Relaxed surfaces of La4Rh2Br3 (R-3m)

Miller indices refer to the conventional cell with roughly a = 4.2 Å, c = 55.1 Å. A slab's termination, or an adsorbate's site, needn't be the most stable one. Unless it was free, the lattice is the bulk crystal's, which may come from another functional.

A (0001) slab (3 Br, 4 La and 2 Rh atoms), relaxed in r2SCAN+D4:
9
Lattice="4.1529 0 0 -2.0764 3.5965 0 0 0 30.8272" pbc="T T F"
Br 0 0 7.816
La 0 2.398 9.795
Rh 2.076 1.199 11.529
La 0 0 13.023
Br 0 2.398 15.414
La 2.076 1.199 17.804
Rh 0 0 19.298
La 0 2.398 21.032
Br 2.076 1.199 23.011
